Relaxed structures: Si/Si0.71875Ge0.15625Sn0.125 on Si(110)

Each layer is strained to the substrate's lattice, and an alloy is one quasirandom cell.

Bulk Si0.71875Ge0.15625Sn0.125, strained in its (110) plane (5 Ge, 23 Si and 4 Sn atoms), relaxed in r2SCAN+rVV10:
32
Lattice="7.682 0 0 0 10.864 0 0 0 8.0497" pbc="T T T"
Si 3.801 10.742 0.907
Si 1.896 4.058 1.01
Si 5.768 4.31 0.988
Si 0.06 5.506 1.009
Si 3.769 5.49 1.023
Si 1.904 9.415 0.994
Si 0.051 10.828 1.048
Si 5.783 9.551 1.109
Si 0.135 1.261 3.01
Sn 3.733 1.269 2.987
Si 1.812 2.805 2.984
Sn 5.881 2.84 3.009
Si 0.025 6.828 2.987
Si 3.813 6.828 2.989
Si 1.921 8.174 3.008
Si 5.758 8.164 3.003
Si 5.802 9.524 4.924
Ge 1.903 4 5.035
Ge 0.044 5.529 5.03
Ge 3.788 5.512 5.012
Si 1.882 9.387 5.04
Si 0.055 10.83 4.985
Si 5.767 4.262 5.052
Ge 3.795 10.757 5.13
Ge 0.097 1.22 7.048
Si 3.735 1.248 7.079
Si 1.929 2.699 7.084
Sn 5.743 2.757 7.058
Si 0.141 6.715 7.076
Si 3.706 6.739 7.071
Sn 5.79 8.149 7.053
Si 1.896 8.156 7.052

A superlattice of the two layers (10 Ge, 110 Si and 8 Sn atoms), relaxed in r2SCAN:
128
Lattice="7.682 0 0 0 10.864 0 0 0 31.4634" pbc="T T T"
Si 3.799 0.017 1.014
Si 1.928 4.009 0.952
Si 0.045 5.406 0.992
Si 3.798 5.433 0.96
Si 1.922 9.476 0.979
Si 0.032 10.856 0.99
Si 5.756 4.159 1.096
Si 5.751 9.602 1.079
Si 0.009 1.379 2.892
Si 3.831 1.378 2.921
Si 1.923 2.725 2.917
Si 5.759 2.726 2.937
Si 0.014 6.799 2.893
Si 3.825 6.797 2.886
Si 5.758 8.146 2.912
Si 1.921 8.155 2.915
Si 3.847 0.004 4.826
Si 7.674 0.01 4.815
Si 1.918 4.096 4.825
Si 5.762 4.078 4.848
Si 3.845 5.442 4.817
Si 7.676 5.445 4.82
Si 1.918 9.527 4.823
Si 5.762 9.5 4.837
Si 3.841 1.366 6.742
Si 7.68 1.365 6.745
Si 1.919 2.726 6.743
Si 0 6.801 6.742
Si 3.84 6.801 6.742
Si 1.919 8.16 6.739
Si 5.761 2.725 6.76
Si 5.762 8.156 6.76
Si 0.001 0.006 8.67
Si 3.838 0.002 8.656
Si 1.919 4.083 8.669
Si 5.762 4.093 8.664
Si 0.003 5.446 8.664
Si 3.837 5.446 8.669
Si 1.919 9.509 8.665
Si 5.762 9.513 8.677
Si 3.842 1.369 10.562
Si 7.681 1.368 10.593
Si 1.922 2.722 10.591
Si 5.76 2.723 10.565
Si 0.002 6.797 10.592
Si 3.839 6.799 10.6
Si 1.919 8.161 10.594
Si 5.762 8.158 10.601
Si 3.844 0.03 12.484
Si 7.678 0.022 12.528
Si 1.925 4.067 12.523
Si 5.757 4.066 12.481
Si 0 5.414 12.497
Si 3.842 5.432 12.521
Si 1.923 9.54 12.504
Si 5.758 9.524 12.518
Si 3.841 1.366 14.415
Si 5.762 2.731 14.407
Si 0.012 6.804 14.385
Si 3.829 6.805 14.438
Si 1.911 8.149 14.394
Si 5.773 8.137 14.418
Si 0 1.369 14.47
Si 1.919 2.73 14.469
Si 5.775 4.211 16.217
Si 3.841 10.731 16.214
Si 0.011 5.525 16.342
Si 1.903 9.449 16.339
Si 1.89 4.123 16.381
Si 3.818 5.482 16.387
Si 5.793 9.46 16.352
Si 0.018 10.843 16.382
Sn 3.738 1.25 18.309
Si 1.807 2.795 18.312
Sn 5.882 2.833 18.316
Si 0.009 6.819 18.334
Si 3.831 6.821 18.342
Si 1.921 8.165 18.333
Si 5.761 8.17 18.329
Si 0.124 1.242 18.364
Si 5.801 9.533 20.247
Si 0.064 10.818 20.334
Ge 1.905 3.98 20.371
Si 5.766 4.255 20.368
Ge 0.048 5.517 20.373
Ge 3.785 5.505 20.359
Si 1.883 9.363 20.379
Ge 3.785 10.754 20.469
Ge 0.101 1.214 22.388
Si 3.733 1.24 22.424
Si 1.931 2.692 22.424
Sn 5.743 2.747 22.381
Si 0.138 6.704 22.42
Si 3.707 6.727 22.416
Si 1.897 8.142 22.397
Sn 5.789 8.144 22.374
Si 3.801 10.743 24.312
Si 1.898 4.049 24.395
Si 5.77 4.283 24.382
Si 0.056 5.491 24.402
Si 3.775 5.474 24.411
Si 1.906 9.411 24.385
Si 0.051 10.821 24.432
Si 5.782 9.545 24.486
Si 0.138 1.248 26.393
Sn 3.73 1.255 26.412
Si 1.809 2.799 26.368
Sn 5.883 2.831 26.427
Si 0.023 6.822 26.373
Si 3.817 6.818 26.365
Si 1.923 8.161 26.393
Si 5.759 8.156 26.378
Si 5.808 9.506 28.304
Ge 1.897 4.009 28.407
Ge 3.79 5.512 28.387
Ge 0.047 5.554 28.435
Si 1.878 9.347 28.439
Si 0.063 10.806 28.356
Si 5.776 4.274 28.469
Ge 3.791 10.721 28.553
Ge 0.1 1.213 30.394
Si 1.934 2.688 30.433
Si 3.735 1.242 30.487
Sn 5.744 2.745 30.465
Si 0.125 6.702 30.515
Si 3.719 6.72 30.452
Si 1.905 8.147 30.48
Sn 5.78 8.163 30.455
